Relaxed structures: SrPtCu4

In SrPtCu4, one Cu atom in 24 (6-fold site) was replaced by Ni, Pd or Au. All runs used one cell of 36 atoms, in which the atoms and the lattice relaxed.

SrPtCu4 (P-6m2), relaxed in r2SCAN:
{"group": "P-6m2", "cell": {"a": 5.244, "c": 4.09}, "sites": [["Cu", "1c", "1/3", "2/3", 0], ["Cu", "3k", 0.0097, 0.5048, 0.5], ["Pt", "1e", "2/3", "1/3", 0], ["Sr", "1a", 0, 0, 0]]}

Ni substituting for Cu (6-fold site) in SrPtCu4 (P-6m2), 1 in 24, relaxed in r2SCAN:
{"group": "R32", "cell": {"a": 9.076, "c": 24.496}, "sites": [["Cu", "3a", 0, 0, 0], ["Cu", "6c", 0, 0, 0.1667], ["Cu", "6c", 0, 0, 0.3338], ["Cu", "18f", 0, 0.1616, 0.5825], ["Cu", "18f", 0.001, 0.1622, 0.9168], ["Cu", "18f", 0.0011, 0.162, 0.7499], ["Ni", "3b", 0, 0, 0.5], ["Pt", "9d", 0, 0.334, 0], ["Pt", "9e", 0, 0.3369, 0.5], ["Sr", "9d", 0, 0.6667, 0], ["Sr", "9e", 0, 0.6713, 0.5]]}

Ni substituting for Cu (6-fold site) in SrPtCu4 (P-6m2), 1 in 24, relaxed in PBEsol:
{"group": "R32", "cell": {"a": 8.988, "c": 24.436}, "sites": [["Cu", "3a", 0, 0, 0], ["Cu", "6c", 0, 0, 0.1667], ["Cu", "6c", 0, 0, 0.3338], ["Cu", "18f", 0, 0.162, 0.5826], ["Cu", "18f", 0.0009, 0.1626, 0.9168], ["Cu", "18f", 0.001, 0.1624, 0.7499], ["Ni", "3b", 0, 0, 0.5], ["Pt", "9d", 0, 0.334, 0], ["Pt", "9e", 0, 0.3363, 0.5], ["Sr", "9d", 0, 0.6667, 0], ["Sr", "9e", 0, 0.6711, 0.5]]}

Pd substituting for Cu (6-fold site) in SrPtCu4 (P-6m2), 1 in 24, relaxed in r2SCAN:
{"group": "R32", "cell": {"a": 9.094, "c": 24.636}, "sites": [["Cu", "3a", 0, 0, 0], ["Cu", "6c", 0, 0, 0.167], ["Cu", "6c", 0, 0, 0.3335], ["Cu", "18f", 0.0004, 0.1657, 0.5844], ["Cu", "18f", 0.001, 0.1615, 0.9165], ["Cu", "18f", 0.0015, 0.1625, 0.7497], ["Pd", "3b", 0, 0, 0.5], ["Pt", "9d", 0, 0.3306, 0], ["Pt", "9e", 0, 0.3397, 0.5], ["Sr", "9d", 0, 0.6654, 0], ["Sr", "9e", 0, 0.6703, 0.5]]}

Pd substituting for Cu (6-fold site) in SrPtCu4 (P-6m2), 1 in 24, relaxed in PBEsol:
{"group": "R32", "cell": {"a": 9.006, "c": 24.562}, "sites": [["Cu", "3a", 0, 0, 0], ["Cu", "6c", 0, 0, 0.167], ["Cu", "6c", 0, 0, 0.3333], ["Cu", "18f", 0.0004, 0.1655, 0.5844], ["Cu", "18f", 0.001, 0.162, 0.9165], ["Cu", "18f", 0.0015, 0.1629, 0.7497], ["Pd", "3b", 0, 0, 0.5], ["Pt", "9d", 0, 0.3307, 0], ["Pt", "9e", 0, 0.3383, 0.5], ["Sr", "9d", 0, 0.6655, 0], ["Sr", "9e", 0, 0.6696, 0.5]]}

Au substituting for Cu (6-fold site) in SrPtCu4 (P-6m2), 1 in 24, relaxed in r2SCAN:
{"group": "R32", "cell": {"a": 9.12, "c": 24.655}, "sites": [["Au", "3b", 0, 0, 0.5], ["Cu", "3a", 0, 0, 0], ["Cu", "6c", 0, 0, 0.167], ["Cu", "6c", 0, 0, 0.3332], ["Cu", "18f", 0.0002, 0.161, 0.9166], ["Cu", "18f", 0.0005, 0.1669, 0.585], ["Cu", "18f", 0.0007, 0.162, 0.7497], ["Pt", "9d", 0, 0.3307, 0], ["Pt", "9e", 0, 0.3394, 0.5], ["Sr", "9d", 0, 0.6657, 0], ["Sr", "9e", 0, 0.6659, 0.5]]}

Au substituting for Cu (6-fold site) in SrPtCu4 (P-6m2), 1 in 24, relaxed in PBEsol:
{"group": "R32", "cell": {"a": 9.031, "c": 24.58}, "sites": [["Au", "3b", 0, 0, 0.5], ["Cu", "3a", 0, 0, 0], ["Cu", "6c", 0, 0, 0.167], ["Cu", "6c", 0, 0, 0.3331], ["Cu", "18f", 0.0003, 0.1615, 0.9166], ["Cu", "18f", 0.0005, 0.1666, 0.585], ["Cu", "18f", 0.0008, 0.1625, 0.7497], ["Pt", "9d", 0, 0.3306, 0], ["Pt", "9e", 0, 0.3379, 0.5], ["Sr", "9d", 0, 0.6657, 0], ["Sr", "9e", 0, 0.6652, 0.5]]}
